Relaxed structures from a DFT study of C on As's site next to interstitial H in GaAs (F-43m)

They can include metastable forms, forms that only their symmetry keeps from distorting, and reference structures, such as a clean host or a free molecule. Many lattices were held, and may come from another functional. Learned potentials proposed many of the starting structures, and made any amorphous part.

A supercell with the defect (31 As, 1 C, 32 Ga and 1 H atoms), relaxed in r2SCAN:
65
Lattice="0 0 -11.3358 11.3362 0 0 0 -11.3362 0" pbc="T T T"
Ga 8.526 -8.471 -11.322
Ga 0.009 -5.652 -11.327
As 1.395 -9.897 -9.941
As 7.085 -9.917 -9.94
As 4.265 -7.095 -9.918
As 9.933 -7.068 -9.89
As 7.105 -4.275 -9.937
As 1.423 -4.242 -9.912
As 4.251 -1.421 -9.933
As 9.911 -1.395 -9.913
Ga 8.507 -11.291 -8.501
Ga 5.717 -8.483 -8.505
Ga 11.304 -8.51 -8.458
Ga 2.827 -5.685 -8.509
Ga 8.496 -5.692 -8.452
Ga 5.65 -2.884 -8.545
Ga 11.319 -2.832 -8.507
Ga 2.788 -0.015 -8.549
As 4.202 -9.876 -7.135
As 1.418 -7.095 -7.071
As 4.251 -4.278 -7.085
As 9.913 -4.241 -7.065
As 7.113 -1.466 -7.124
As 1.403 -1.42 -7.085
As 9.851 -9.894 -7.004
As 7.125 -7.155 -7
Ga 5.356 -0.296 -5.98
Ga 5.666 -5.704 -5.671
Ga 11.313 -5.689 -5.66
Ga 2.791 -2.883 -5.686
Ga 11.309 -0.005 -5.677
Ga 2.831 -8.484 -5.62
Ga 8.513 -2.834 -5.614
Ga 8.365 -8.649 -5.387
H 6.641 -10.408 -4.695
As 1.396 -9.917 -4.251
As 4.336 -7.155 -4.211
As 9.904 -7.099 -4.23
As 1.399 -4.275 -4.231
As 7.091 -4.277 -4.245
As 4.212 -1.466 -4.223
As 9.856 -1.333 -4.222
C 7.27 -9.744 -4.066
Ga 8.373 -11.056 -2.964
Ga 5.949 -8.65 -2.971
Ga 2.834 -11.291 -2.829
Ga 0.014 -8.471 -2.81
Ga 2.884 -5.693 -2.84
Ga 8.532 -5.657 -2.805
Ga 5.722 -2.834 -2.823
Ga 11.312 -2.785 -2.844
As 4.332 -9.895 -1.486
As 7.114 -1.333 -1.48
As 9.909 -9.884 -1.427
As 1.446 -7.068 -1.403
As 7.107 -7.1 -1.432
As 4.271 -4.242 -1.423
As 9.934 -4.218 -1.403
As 1.422 -1.395 -1.424
Ga 11.313 -11.321 -0.022
Ga 2.878 -8.511 -0.032
Ga 5.677 -5.689 -0.023
Ga 2.829 -2.832 -0.017
Ga 8.492 -2.785 -0.025
Ga 5.66 -0.005 -0.027

A supercell with the defect (31 As, 1 C, 32 Ga and 1 H atoms), relaxed in HSE06:
65
Lattice="0 0 -11.3358 11.3362 0 0 0 -11.3362 0" pbc="T T T"
Ga 8.528 -8.471 -11.322
Ga 0.01 -5.655 -11.326
As 1.393 -9.896 -9.943
As 7.085 -9.916 -9.942
As 4.266 -7.095 -9.917
As 9.934 -7.068 -9.889
As 7.106 -4.276 -9.94
As 1.424 -4.242 -9.912
As 4.25 -1.418 -9.933
As 9.912 -1.396 -9.912
Ga 2.785 -0.012 -8.551
Ga 8.507 -11.29 -8.501
Ga 5.719 -8.484 -8.504
Ga 11.304 -8.511 -8.456
Ga 2.829 -5.684 -8.507
Ga 8.497 -5.692 -8.451
Ga 5.652 -2.886 -8.549
Ga 11.322 -2.832 -8.506
As 4.198 -9.875 -7.138
As 1.419 -7.094 -7.07
As 4.251 -4.276 -7.085
As 9.913 -4.239 -7.066
As 7.114 -1.47 -7.128
As 1.403 -1.418 -7.086
As 9.848 -9.892 -7.002
As 7.127 -7.155 -6.999
Ga 5.34 -0.313 -5.996
Ga 5.666 -5.705 -5.67
Ga 11.313 -5.689 -5.661
Ga 2.787 -2.886 -5.685
Ga 11.307 -0.005 -5.675
Ga 2.832 -8.484 -5.617
Ga 8.513 -2.835 -5.613
Ga 8.364 -8.649 -5.379
H 6.644 -10.401 -4.692
As 1.394 -9.916 -4.251
As 4.337 -7.155 -4.209
As 9.905 -7.098 -4.229
As 1.396 -4.276 -4.23
As 7.091 -4.278 -4.245
As 4.208 -1.47 -4.222
As 9.854 -1.332 -4.22
C 7.271 -9.74 -4.065
Ga 8.37 -11.049 -2.967
Ga 5.957 -8.649 -2.972
Ga 2.835 -11.29 -2.829
Ga 0.014 -8.471 -2.808
Ga 2.885 -5.692 -2.839
Ga 8.534 -5.657 -2.802
Ga 5.723 -2.835 -2.823
Ga 11.311 -2.785 -2.843
As 4.334 -9.892 -1.488
As 7.116 -1.332 -1.482
As 9.91 -9.886 -1.427
As 1.447 -7.069 -1.403
As 7.107 -7.098 -1.431
As 4.269 -4.239 -1.423
As 9.935 -4.219 -1.401
As 1.423 -1.395 -1.425
Ga 11.314 -11.323 -0.022
Ga 2.88 -8.511 -0.032
Ga 5.675 -5.689 -0.023
Ga 2.83 -2.832 -0.014
Ga 8.493 -2.785 -0.025
Ga 5.661 -0.005 -0.029

A supercell with the defect (31 As, 1 C, 32 Ga and 1 H atoms), relaxed in PBEsol:
65
Lattice="0 0 -11.3358 11.3362 0 0 0 -11.3362 0" pbc="T T T"
Ga 8.526 -8.47 -11.321
Ga 0.01 -5.655 -11.326
As 1.39 -9.892 -9.946
As 7.085 -9.918 -9.944
As 4.266 -7.095 -9.917
As 9.933 -7.067 -9.889
As 7.106 -4.277 -9.939
As 1.424 -4.242 -9.912
As 4.251 -1.419 -9.932
As 9.912 -1.394 -9.912
Ga 2.785 -0.01 -8.551
Ga 8.505 -11.29 -8.5
Ga 5.721 -8.483 -8.505
Ga 11.301 -8.511 -8.455
Ga 2.829 -5.684 -8.507
Ga 5.651 -2.885 -8.545
Ga 11.323 -2.831 -8.506
Ga 8.498 -5.69 -8.45
As 4.196 -9.868 -7.14
As 1.418 -7.095 -7.071
As 4.253 -4.279 -7.083
As 9.914 -4.237 -7.065
As 7.116 -1.472 -7.126
As 1.404 -1.418 -7.085
As 9.845 -9.892 -6.999
As 7.132 -7.158 -6.997
Ga 5.342 -0.304 -5.994
Ga 5.666 -5.709 -5.67
Ga 11.313 -5.689 -5.662
Ga 2.79 -2.884 -5.686
Ga 11.306 -0.007 -5.677
Ga 2.83 -8.483 -5.615
Ga 8.513 -2.834 -5.609
Ga 8.362 -8.654 -5.377
H 6.634 -10.419 -4.702
As 1.392 -9.918 -4.251
As 4.339 -7.158 -4.204
As 9.903 -7.1 -4.231
As 1.396 -4.276 -4.23
As 7.092 -4.282 -4.245
As 4.21 -1.472 -4.22
As 9.853 -1.329 -4.216
C 7.267 -9.745 -4.069
Ga 8.368 -11.046 -2.969
Ga 5.959 -8.654 -2.974
Ga 2.836 -11.29 -2.831
Ga 0.015 -8.47 -2.81
Ga 2.886 -5.691 -2.839
Ga 8.535 -5.658 -2.801
Ga 5.727 -2.834 -2.823
Ga 11.313 -2.785 -2.843
As 4.337 -9.892 -1.491
As 7.12 -1.329 -1.483
As 9.907 -9.883 -1.429
As 1.447 -7.067 -1.403
As 7.104 -7.1 -1.434
As 4.271 -4.237 -1.422
As 9.936 -4.218 -1.4
As 1.424 -1.394 -1.424
Ga 11.312 -11.323 -0.024
Ga 2.881 -8.511 -0.035
Ga 5.674 -5.689 -0.024
Ga 2.83 -2.831 -0.014
Ga 8.493 -2.785 -0.023
Ga 5.66 -0.007 -0.03

A supercell with the defect (31 As, 1 C, 32 Ga and 1 H atoms), relaxed in RPBE:
65
Lattice="0 0 -11.3358 11.3362 0 0 0 -11.3362 0" pbc="T T T"
Ga 8.525 -8.47 -11.324
Ga 0.009 -5.655 -11.327
As 1.388 -9.891 -9.948
As 7.083 -9.919 -9.947
As 4.266 -7.094 -9.914
As 9.933 -7.067 -9.89
As 7.106 -4.28 -9.941
As 1.425 -4.242 -9.911
As 4.252 -1.416 -9.921
As 9.913 -1.394 -9.91
Ga 2.79 -11.333 -8.546
Ga 8.508 -11.285 -8.502
Ga 5.727 -8.479 -8.507
Ga 11.304 -8.51 -8.456
Ga 2.831 -5.68 -8.505
Ga 8.499 -5.687 -8.45
Ga 5.659 -2.883 -8.542
Ga 11.328 -2.827 -8.505
As 4.202 -9.856 -7.134
As 1.422 -7.094 -7.07
As 4.256 -4.275 -7.08
As 9.917 -4.233 -7.066
As 7.125 -1.468 -7.122
As 1.415 -1.416 -7.084
As 9.848 -9.888 -7.001
As 7.137 -7.157 -6.998
Ga 5.348 -0.298 -5.988
Ga 5.664 -5.711 -5.672
Ga 11.309 -5.691 -5.665
Ga 2.794 -2.883 -5.677
Ga 11.307 -0.011 -5.681
Ga 2.829 -8.479 -5.609
Ga 8.515 -2.835 -5.605
Ga 8.355 -8.662 -5.387
H 6.622 -10.429 -4.714
As 1.389 -9.919 -4.253
As 4.338 -7.157 -4.199
As 9.898 -7.105 -4.237
As 1.395 -4.28 -4.23
As 7.09 -4.286 -4.246
As 4.214 -1.468 -4.212
As 9.855 -1.33 -4.213
C 7.251 -9.762 -4.085
Ga 8.361 -11.056 -2.975
Ga 5.949 -8.662 -2.981
Ga 2.834 -11.285 -2.828
Ga 0.012 -8.47 -2.811
Ga 2.886 -5.687 -2.837
Ga 8.535 -5.661 -2.801
Ga 5.731 -2.835 -2.821
Ga 11.315 -2.786 -2.844
As 4.335 -9.888 -1.489
As 7.123 -1.33 -1.481
As 9.902 -9.889 -1.435
As 1.446 -7.067 -1.403
As 7.099 -7.106 -1.438
As 4.27 -4.233 -1.42
As 9.935 -4.219 -1.401
As 1.426 -1.394 -1.424
Ga 11.309 -11.324 -0.027
Ga 2.88 -8.51 -0.033
Ga 5.671 -5.691 -0.027
Ga 2.831 -2.827 -0.008
Ga 8.492 -2.786 -0.022
Ga 5.655 -0.01 -0.029
